Relaxed structures: R-3m NiCl2(0001) on Pm-3m BaSnO3(100)

5 cells of NiCl2(0001) on 3 of BaSnO3(100), with [01-10] along [011]; the film is strained by +1.5% and −2.3% in the plane and +0.4% along its normal. The learned potential PET-MAD placed the film on the substrate, for up to three pairs of terminations. DFT then relaxed up to 6 Å on each side of the interface, with the rest of the substrate held and the rest of the film rigid, and the same atoms of each slab alone.

The interface (15 Ba, 40 Cl, 20 Ni, 45 O and 15 Sn atoms), relaxed in r2SCAN+rVV10:
135
Lattice="4.1233 4.1233 0 -8.2465 4.1233 0 0 0 56" pbc="T T F"
Sn -2.063 2.06 7.294
O -0.001 2.059 7.275
Sn 2.06 2.06 7.294
O -6.182 4.122 7.275
O -2.059 4.122 7.275
O 2.064 4.122 7.275
O -4.124 6.182 7.275
Sn -2.063 6.184 7.294
O -0.001 6.182 7.275
O -2.062 2.061 9.32
O 2.062 2.061 9.32
Ba -4.125 4.12 9.266
Ba -0.002 4.12 9.266
O -2.062 6.184 9.32
Ba -4.125 8.243 9.266
O -4.123 2.061 11.376
Sn -2.061 2.06 11.382
O 0.001 2.061 11.376
O -6.183 4.122 11.377
O -2.059 4.122 11.377
O 2.064 4.122 11.377
Sn -6.184 6.183 11.382
O -4.122 6.184 11.376
Sn -2.061 6.183 11.382
Ba 0 0 13.436
O -2.062 2.062 13.436
O 2.062 2.062 13.436
Ba -4.123 4.123 13.436
Ba 0 4.123 13.436
O -2.062 6.185 13.436
O -4.123 2.062 15.498
Sn -2.062 2.062 15.498
O 0 2.062 15.498
Sn 2.062 2.062 15.498
O -6.185 4.123 15.498
O -2.062 4.123 15.498
O 2.062 4.123 15.498
O -4.123 6.185 15.498
Sn -2.062 6.185 15.498
Ba 0 0 17.56
O -2.062 2.062 17.56
O 2.062 2.062 17.56
Ba -4.123 4.123 17.56
Ba 0 4.123 17.56
O -2.062 6.185 17.56
O -4.123 2.062 19.621
Sn -2.062 2.062 19.621
O 0 2.062 19.621
Sn 2.062 2.062 19.621
O -6.185 4.123 19.621
O -2.062 4.123 19.621
O 2.062 4.123 19.621
O -4.123 6.185 19.621
Sn -2.062 6.185 19.621
Ba -0.001 0 21.671
O -2.065 2.06 21.68
O 2.064 2.064 21.68
Ba -4.124 4.123 21.671
Ba -0.001 4.123 21.671
O -2.063 6.185 21.681
O -4.124 2.062 23.734
O -0.002 2.061 23.723
O -6.186 4.123 23.728
O -2.064 4.124 23.729
O 2.059 4.123 23.737
O -4.125 6.186 23.737
Sn -2.063 2.061 23.759
Sn 2.06 2.062 23.759
Sn -2.063 6.185 23.759
Ba 0.004 0.008 25.709
Ba -4.128 4.122 25.707
Ba -0.009 4.114 25.705
O -2.052 2.071 25.79
O 2.049 2.053 25.791
O -2.06 6.187 25.791
Cl -0.09 2.081 28.869
Cl -5.858 3.73 28.873
Cl -2.558 4.543 28.874
Cl 0.729 5.375 28.88
Cl -5.03 7.029 28.884
Ni -2.006 2.632 30.217
Ni 1.29 3.456 30.225
Ni -7.78 4.282 30.231
Ni -4.481 5.104 30.227
Ni -1.184 5.933 30.219
Cl -3.925 3.187 31.541
Cl -0.629 4.013 31.54
Cl 2.67 4.842 31.542
Cl -6.398 5.665 31.544
Cl -3.097 6.486 31.542
Cl -2.026 2.614 34.623
Cl 1.272 3.438 34.623
Cl -7.799 4.263 34.623
Cl -4.5 5.088 34.623
Cl -1.202 5.912 34.623
Ni -3.951 3.163 35.947
Ni -0.652 3.988 35.947
Ni 2.647 4.813 35.947
Ni -6.425 5.637 35.947
Ni -3.126 6.462 35.947
Cl -0.102 2.064 37.272
Cl -5.875 3.713 37.272
Cl -2.576 4.538 37.272
Cl 0.722 5.363 37.272
Cl -5.05 7.012 37.272
Cl -3.951 3.163 40.345
Cl -0.652 3.988 40.345
Cl 2.647 4.813 40.345
Cl -6.425 5.637 40.345
Cl -3.126 6.462 40.345
Ni -0.102 2.064 41.67
Ni -5.875 3.713 41.67
Ni -2.576 4.538 41.67
Ni 0.722 5.363 41.67
Ni -5.05 7.012 41.67
Cl -2.026 2.614 42.994
Cl 1.272 3.438 42.994
Cl -7.799 4.263 42.994
Cl -4.5 5.088 42.994
Cl -1.202 5.912 42.994
Cl -0.102 2.064 46.068
Cl -5.875 3.713 46.068
Cl -2.576 4.538 46.068
Cl 0.722 5.363 46.068
Cl -5.05 7.012 46.068
Ni -2.026 2.614 47.392
Ni 1.272 3.438 47.392
Ni -7.799 4.263 47.392
Ni -4.5 5.088 47.392
Ni -1.202 5.912 47.392
Cl -3.951 3.163 48.717
Cl -0.652 3.988 48.717
Cl 2.647 4.813 48.717
Cl -6.425 5.637 48.717
Cl -3.126 6.462 48.717

The strained slab of R-3m NiCl2(0001) alone (40 Cl and 20 Ni atoms), relaxed in r2SCAN+rVV10:
60
Lattice="4.1233 4.1233 0 -8.2465 4.1233 0 0 0 33.6" pbc="T T F"
Cl -0.085 2.081 6.892
Cl -5.858 3.73 6.892
Cl -2.559 4.555 6.892
Cl 0.739 5.379 6.892
Cl -5.033 7.029 6.892
Ni -2.009 2.631 8.216
Ni 1.289 3.455 8.216
Ni -7.782 4.28 8.216
Ni -4.483 5.104 8.216
Ni -1.185 5.929 8.216
Cl -3.934 3.18 9.541
Cl -0.635 4.005 9.541
Cl 2.664 4.83 9.541
Cl -6.408 5.654 9.541
Cl -3.109 6.479 9.541
Cl -2.009 2.631 12.614
Cl 1.289 3.455 12.614
Cl -7.782 4.28 12.614
Cl -4.483 5.104 12.614
Cl -1.185 5.929 12.614
Ni -3.934 3.18 13.939
Ni -0.635 4.005 13.939
Ni 2.664 4.83 13.939
Ni -6.408 5.654 13.939
Ni -3.109 6.479 13.939
Cl -0.085 2.081 15.263
Cl -5.858 3.73 15.263
Cl -2.559 4.555 15.263
Cl 0.739 5.379 15.263
Cl -5.033 7.029 15.263
Cl -3.934 3.18 18.337
Cl -0.635 4.005 18.337
Cl 2.664 4.83 18.337
Cl -6.408 5.654 18.337
Cl -3.109 6.479 18.337
Ni -0.085 2.081 19.661
Ni -5.858 3.73 19.661
Ni -2.559 4.555 19.661
Ni 0.739 5.379 19.661
Ni -5.033 7.029 19.661
Cl -2.009 2.631 20.986
Cl 1.289 3.455 20.986
Cl -7.782 4.28 20.986
Cl -4.483 5.104 20.986
Cl -1.185 5.929 20.986
Cl -0.085 2.081 24.059
Cl -5.858 3.73 24.059
Cl -2.559 4.555 24.059
Cl 0.739 5.379 24.059
Cl -5.033 7.029 24.059
Ni -2.009 2.631 25.384
Ni 1.289 3.455 25.384
Ni -7.782 4.28 25.384
Ni -4.483 5.104 25.384
Ni -1.185 5.929 25.384
Cl -3.934 3.18 26.708
Cl -0.635 4.005 26.708
Cl 2.664 4.83 26.708
Cl -6.408 5.654 26.708
Cl -3.109 6.479 26.708

The interface (15 Ba, 40 Cl, 20 Ni, 45 O and 15 Sn atoms), relaxed in r2SCAN+rVV10:
135
Lattice="4.1233 4.1233 0 -8.2465 4.1233 0 0 0 56" pbc="T T F"
O -2.065 2.06 7.297
O 2.059 2.06 7.297
O -2.065 6.183 7.297
Ba -8.245 4.122 7.421
Ba -4.122 4.122 7.421
Ba 0.001 4.122 7.421
Sn -2.063 2.059 9.336
Sn 2.06 2.059 9.336
Sn -2.063 6.183 9.336
O 0 2.06 9.357
O -6.184 4.122 9.357
O -2.061 4.122 9.357
O 2.062 4.122 9.357
O -4.123 6.183 9.357
O 0 6.183 9.357
O -2.063 2.062 11.406
O 2.061 2.062 11.406
Ba -4.126 4.12 11.435
Ba -0.002 4.12 11.435
Ba 4.121 4.12 11.435
O -2.063 6.185 11.406
O -4.123 2.062 13.47
Sn -2.062 2.062 13.47
O 0 2.062 13.47
Sn 2.062 2.062 13.47
O -6.185 4.123 13.47
O -2.062 4.123 13.47
O 2.062 4.123 13.47
O -4.123 6.185 13.47
Sn -2.062 6.185 13.47
Ba 0 0 15.531
O -2.062 2.062 15.531
O 2.062 2.062 15.531
Ba -4.123 4.123 15.531
Ba 0 4.123 15.531
O -2.062 6.185 15.531
O -4.123 2.062 17.593
Sn -2.062 2.062 17.593
O 0 2.062 17.593
Sn 2.062 2.062 17.593
O -6.185 4.123 17.593
O -2.062 4.123 17.593
O 2.062 4.123 17.593
O -4.123 6.185 17.593
Sn -2.062 6.185 17.593
Ba 0 0 19.655
O -2.062 2.062 19.655
O 2.062 2.062 19.655
Ba -4.123 4.123 19.655
Ba 0 4.123 19.655
O -2.062 6.185 19.655
O -4.123 2.063 21.719
Sn -2.061 2.063 21.712
O 0.002 2.063 21.719
Sn 2.063 2.062 21.71
O -6.184 4.125 21.716
O -2.06 4.125 21.719
O 2.062 4.124 21.718
O -4.122 6.186 21.716
Sn -2.061 6.187 21.711
Ba 0.001 0.003 23.822
O -2.06 2.062 23.775
Ba -4.121 4.124 23.821
Ba 0.001 4.125 23.82
O -6.179 6.184 23.775
O -2.065 6.192 23.775
O -4.121 2.067 25.812
Sn -2.061 2.064 25.798
O 0.001 2.062 25.812
Sn 2.061 2.066 25.793
O -6.186 4.125 25.828
O -2.061 4.124 25.81
O 2.066 4.126 25.816
O -4.122 6.186 25.828
Sn -2.057 6.184 25.795
Cl -2.194 2.128 28.852
Cl 1.114 2.949 28.871
Cl -4.669 4.609 28.871
Cl -1.384 5.446 28.866
Cl -3.845 7.907 28.868
Ni -4.129 2.703 30.19
Ni -0.812 3.512 30.184
Ni 2.497 4.323 30.192
Ni -6.587 5.153 30.201
Ni -3.302 5.994 30.199
Cl -0.266 1.603 31.517
Cl -6.032 3.243 31.532
Cl -2.726 4.063 31.512
Cl 0.565 4.898 31.501
Cl -5.21 6.543 31.535
Cl -4.134 2.67 34.599
Cl -0.835 3.495 34.599
Cl 2.464 4.319 34.599
Cl -6.608 5.144 34.599
Cl -3.309 5.969 34.599
Ni -0.285 1.571 35.924
Ni -6.058 3.22 35.924
Ni -2.759 4.045 35.924
Ni 0.539 4.869 35.924
Ni -5.233 6.519 35.924
Cl -2.209 2.12 37.248
Cl 1.089 2.945 37.248
Cl -4.683 4.594 37.248
Cl -1.385 5.419 37.248
Cl -3.859 7.893 37.248
Cl -0.285 1.571 40.322
Cl -6.058 3.22 40.322
Cl -2.759 4.045 40.322
Cl 0.539 4.869 40.322
Cl -5.233 6.519 40.322
Ni -2.209 2.12 41.646
Ni 1.089 2.945 41.646
Ni -4.683 4.594 41.646
Ni -1.385 5.419 41.646
Ni -3.859 7.893 41.646
Cl -4.134 2.67 42.971
Cl -0.835 3.495 42.971
Cl 2.464 4.319 42.971
Cl -6.608 5.144 42.971
Cl -3.309 5.969 42.971
Cl -2.209 2.12 46.044
Cl 1.089 2.945 46.044
Cl -4.683 4.594 46.044
Cl -1.385 5.419 46.044
Cl -3.859 7.893 46.044
Ni -4.134 2.67 47.368
Ni -0.835 3.495 47.368
Ni 2.464 4.319 47.368
Ni -6.608 5.144 47.368
Ni -3.309 5.969 47.368
Cl -0.285 1.571 48.693
Cl -6.058 3.22 48.693
Cl -2.759 4.045 48.693
Cl 0.539 4.869 48.693
Cl -5.233 6.519 48.693
